Relaxed surfaces of La2SiO5 (P21/c)

Miller indices refer to the conventional cell with roughly a = 9.3 Å, b = 7.6 Å, c = 7.0 Å, beta = 108.8°. A slab's termination, or an adsorbate's site, needn't be the most stable one. Unless it was free, the lattice is the bulk crystal's, which may come from another functional.

A (011) slab (24 La, 60 O and 12 Si atoms), relaxed in r2SCAN:
96
Lattice="9.3064 0 0 -2.2685 10.0893 0 0 0 30.0216" pbc="T T F"
O 1.193 4.753 8.049
La 4.776 9.573 8.074
La 0.67 2.564 8.27
O 9.105 0.349 8.363
O 5.615 4.133 8.628
O 5.069 7.172 8.552
La 3.515 5.101 8.902
O 6.544 1.57 8.975
O 2.918 2.634 9.004
O 2.668 9.386 9.111
La -0.318 6.07 9.321
Si 6.564 3.135 9.421
O 8.143 3.675 9.401
O 0.057 8.56 9.477
O 1.949 6.848 9.786
Si 1.618 8.464 9.903
Si 5.441 7.309 10.143
O 5.221 8.941 10.381
Si 2.688 2.56 10.62
O 7.023 7.148 10.551
La -1.758 9.766 10.629
O 1.095 2.123 10.687
O 6.246 3.034 11.049
O 4.518 6.31 11.006
O 2.913 4.118 11.117
La 5.903 0.529 11.277
O 3.619 1.615 11.525
O 1.825 8.761 11.507
O 0.006 5.58 11.551
La 8.552 3.313 11.982
O 8.147 0.962 12.126
La 2.302 6.348 12.254
O -1.137 9.156 12.842
La 4.762 3.734 12.865
La 7.685 6.791 12.99
O 7.013 4.547 13.388
O 5.344 1.31 13.582
O 3.323 8.348 13.654
La 1.135 9.626 13.723
O 0.669 7.078 13.912
O 4.23 5.91 13.996
O 2.538 3.823 14.064
La 8.874 0.298 14.265
O -0.012 2.933 14.324
O 5.915 8.008 14.39
Si 4.372 7.468 14.487
O 1.876 1.209 14.674
Si 1.542 2.818 14.825
Si 5.496 1.561 15.197
O 5.162 3.169 15.348
Si 0.398 7 15.535
O -1.146 6.46 15.631
O 7.049 1.445 15.697
La 7.471 4.081 15.757
O 4.5 0.555 15.957
O 0.54 8.558 16.025
O 4.1 7.389 16.109
La 3.635 4.841 16.299
O 1.694 3.068 16.439
O 1.446 6.12 16.368
O 7.063 9.921 16.634
La 6.391 7.676 17.032
La 2.276 0.644 17.156
O 5.906 5.311 17.179
La 2.467 8.12 17.768
O 8.198 3.416 17.895
La 7.792 1.065 18.04
O 3.419 2.763 18.496
O 2.944 5.707 18.515
O 4.763 8.888 18.47
La 1.135 3.85 18.744
O 4.125 0.26 18.904
O 0.792 1.345 18.972
O 0.252 8.158 19.016
O 5.943 2.255 19.335
Si 4.349 1.819 19.401
La 6.528 4.701 19.392
O 7.053 7.32 19.471
O -0.452 5.527 19.641
Si -0.672 7.158 19.878
Si 3.151 6.004 20.118
O 2.82 7.62 20.235
O 4.712 5.907 20.544
O 8.201 0.703 20.621
Si 0.474 1.243 20.6
La 5.087 8.398 20.7
O 2.101 5.081 20.911
O 4.12 1.745 21.018
O 0.494 2.808 21.047
La 1.254 9.366 21.119
O 1.423 0.245 21.394
O -0.299 7.296 21.47
O 7.239 4.029 21.658
La 6.368 1.815 21.751
La -0.007 4.895 21.947
O 3.577 9.714 21.972

A (10-1) slab (16 La, 40 O and 8 Si atoms), relaxed in r2SCAN:
64
Lattice="7.5909 0 0 0 9.6802 0 0 0 27.4517" pbc="T T F"
O 3.128 4.466 7.869
O 7.444 7.896 8.15
O 1.012 0.758 8.304
O 5.563 5.849 8.34
O 4.741 0.794 8.53
La 1.131 5.827 8.732
La 2.882 2.166 8.79
Si 4.295 5.029 8.886
Si 0.663 9.011 9.019
La 6.607 2.054 9.209
La 5.173 8.143 9.182
O 0.867 3.589 9.484
O 1.944 8.24 9.625
O 4.76 3.679 9.725
O 3.437 6.075 9.836
O 7.091 9.475 10.124
O 0.567 5.969 11.01
O 2.791 2.074 11.271
O 4.133 9.351 11.325
O 5.747 7.239 11.44
O 6.632 2.268 11.548
La 2.672 7.289 11.823
La 0.954 3.658 11.943
Si 7.027 6.51 12.084
Si 3.238 0.759 12.158
La 4.744 3.641 12.291
La 6.383 9.661 12.448
O 2.822 4.952 12.715
O 1.979 9.675 12.799
O 6.625 5.155 12.912
O 0.273 7.578 12.992
O 4.319 1.381 13.235
O 3.272 7.361 14.217
O 7.318 1.164 14.46
O 0.966 3.587 14.54
O 4.769 3.79 14.736
O 5.611 8.747 14.652
La 1.208 8.762 15.003
La 2.847 5.101 15.161
Si 4.352 7.983 15.294
Si 0.564 2.232 15.367
La 6.637 5.084 15.509
La 4.919 1.453 15.628
O 0.959 6.474 15.903
O 1.844 1.503 16.012
O 3.458 9.071 16.126
O 4.8 6.668 16.18
O 7.024 2.774 16.442
O 0.5 8.948 17.328
O 4.154 2.667 17.615
O 2.831 5.063 17.727
O 5.647 0.502 17.827
O 6.723 5.153 17.967
La 0.984 6.688 18.243
La 2.418 0.599 18.269
Si 6.927 9.411 18.433
Si 3.296 3.713 18.566
La 6.459 2.915 18.72
La 4.709 6.576 18.662
O 2.85 7.948 18.921
O 2.028 2.893 19.111
O 6.579 7.984 19.148
O 0.146 0.846 19.302
O 4.463 4.276 19.583

A (100) slab (16 La, 40 O and 8 Si atoms), relaxed in r2SCAN:
64
Lattice="7.0228 0 0 0 7.5909 0 0 0 31.6472" pbc="T T F"
O 0.783 1.718 8.144
O 4.295 2.077 8.144
O 6.5 4.208 8.086
O 2.988 7.178 8.086
La 4.196 4.416 8.153
La 0.685 6.971 8.153
Si 4.105 0.591 8.741
Si 0.594 3.204 8.741
O 1.92 4.208 8.775
O 5.431 7.178 8.775
O 3.852 0.83 10.384
O 0.341 2.966 10.384
O 4.238 4.692 10.402
O 0.726 6.694 10.402
La 1.896 4.749 11.258
La 5.407 6.637 11.258
La 1.617 1.021 11.523
La 5.128 2.775 11.523
O 6.357 0.93 12.387
O 2.846 2.866 12.387
O 6.634 4.832 12.487
O 3.122 6.555 12.487
O 1.724 0.565 13.961
O 5.235 3.231 13.961
Si 6.428 4.372 14.042
Si 2.917 7.015 14.042
O 4.186 0.282 14.635
O 0.675 3.513 14.635
La 6.529 1.181 14.852
La 3.018 2.614 14.852
O 6.156 5.6 15.044
O 2.645 5.786 15.044
O 1.372 1.805 16.603
O 4.883 1.991 16.603
La 0.999 4.977 16.795
La 4.51 6.409 16.795
O 3.342 4.078 17.013
O 6.853 7.309 17.013
Si 1.1 0.576 17.605
Si 4.611 3.219 17.605
O 5.804 4.36 17.686
O 2.293 7.026 17.686
O 0.894 1.036 19.16
O 4.406 2.759 19.16
O 1.171 4.725 19.26
O 4.683 6.661 19.26
La 5.911 4.816 20.125
La 2.4 6.57 20.125
La 5.632 0.953 20.389
La 2.121 2.842 20.389
O 3.29 0.897 21.245
O 6.802 2.899 21.245
O 3.676 4.625 21.263
O 0.165 6.761 21.263
O 5.608 0.413 22.872
O 2.097 3.383 22.872
Si 3.423 4.387 22.906
Si 6.934 7 22.906
La 3.332 0.62 23.494
La 6.843 3.175 23.494
O 6.745 5.514 23.503
O 3.233 5.873 23.503
O 1.028 0.413 23.561
O 4.54 3.383 23.561

A (010) slab (16 La, 40 O and 8 Si atoms), relaxed in r2SCAN:
64
Lattice="7.0228 0 0 3.0061 8.8075 0 0 0 30.6905" pbc="T T F"
O 6.231 5.077 7.967
O 6.321 7.733 8.747
O 0.465 1.005 8.775
La 5.348 0.186 8.864
La 7.399 3.328 9.011
Si 6.126 6.162 9.131
O 5.226 2.522 9.267
O 2.724 3.397 9.585
O 4.776 6.174 10.12
O 7.311 5.684 10.19
Si 3.999 2.698 10.323
La 4.645 8.647 10.428
O 9.322 7.846 10.576
O 3.777 1.107 10.723
La 2.563 5.409 11.019
O 4.326 3.596 11.633
O 7.742 3.554 11.605
O 0.392 1.014 12.424
La 6.02 5.403 12.358
O 5.848 7.804 12.482
La 8.089 8.716 12.54
Si 7.573 2.577 12.873
O 8.218 6.223 13.018
O 3.676 5.649 13.255
O 6.326 3.126 13.775
O 1.793 2.583 13.955
Si 2.405 6.198 14.133
La 1.872 0.098 14.341
O 4.155 0.986 14.41
O 9.599 7.776 14.513
La 4.011 3.399 14.619
O 5.713 5.226 15.298
O 2.202 5.226 15.392
La 7.523 3.399 16.072
O 6.088 7.776 16.177
La 5.383 0.098 16.349
O 0.643 0.986 16.281
Si 5.917 6.198 16.557
O 5.304 2.583 16.736
O 2.815 3.126 16.916
O 7.188 5.649 17.435
O 4.706 6.223 17.672
Si 4.062 2.577 17.818
O 9.36 7.804 18.209
La 4.578 8.716 18.15
O 3.903 1.014 18.267
La 2.509 5.403 18.332
O 4.231 3.554 19.085
O 7.838 3.596 19.058
La 6.074 5.409 19.671
O 7.289 1.107 19.968
O 5.81 7.846 20.115
La 8.157 8.647 20.262
Si 7.51 2.698 20.368
O 3.8 5.684 20.501
O 8.288 6.174 20.57
O 6.235 3.397 21.106
O 1.715 2.522 21.423
Si 2.615 6.162 21.56
La 3.887 3.328 21.679
La 1.837 0.186 21.826
O 3.976 1.005 21.916
O 2.81 7.733 21.943
O 2.72 5.077 22.723
